Relaxed crystal structures

K2Hg(SeO3)2 (R-3m), relaxed in r2SCAN:
{"group": "R-3m", "cell": {"a": 5.727, "c": 19.203}, "sites": [["K", "6c", 0, 0, 0.1968], ["Hg", "3a", 0, 0, 0], ["Se", "6c", 0, 0, 0.3797], ["O", "18h", 0.155, 0.845, 0.5826]]}

K2Mg(SeO3)2 (R-3m), relaxed in r2SCAN:
{"group": "R-3m", "cell": {"a": 5.533, "c": 18.484}, "sites": [["K", "6c", 0, 0, 0.1939], ["Mg", "3a", 0, 0, 0], ["Se", "6c", 0, 0, 0.3681], ["O", "18h", 0.1612, 0.8388, 0.5936]]}

KBiF6 (R-3m), relaxed in r2SCAN:
{"group": "R-3m", "cell": {"a": 7.704, "c": 7.593}, "sites": [["Bi", "3a", 0, 0, 0], ["K", "3b", 0, 0, 0.5], ["F", "18h", 0.1196, 0.8804, 0.1595]]}

KBrF6 (R-3m), relaxed in r2SCAN:
{"group": "R-3m", "cell": {"a": 7.586, "c": 7.277}, "sites": [["Br", "3a", 0, 0, 0], ["K", "3b", 0, 0, 0.5], ["F", "18h", 0.1148, 0.8852, 0.1541]]}

KClF6 (R-3m), relaxed in r2SCAN:
{"group": "R-3m", "cell": {"a": 7.493, "c": 7.085}, "sites": [["Cl", "3a", 0, 0, 0], ["K", "3b", 0, 0, 0.5], ["F", "18h", 0.1117, 0.8883, 0.1494]]}

K3TiF7 (R-3m), relaxed in r2SCAN:
{"group": "R-3m", "cell": {"a": 7.847, "c": 10.514}, "sites": [["Ti", "3a", 0, 0, 0], ["K", "9e", 0.5, 0, 0], ["F", "3b", 0, 0, 0.5], ["F", "18h", 0.1136, 0.8864, 0.0999]]}
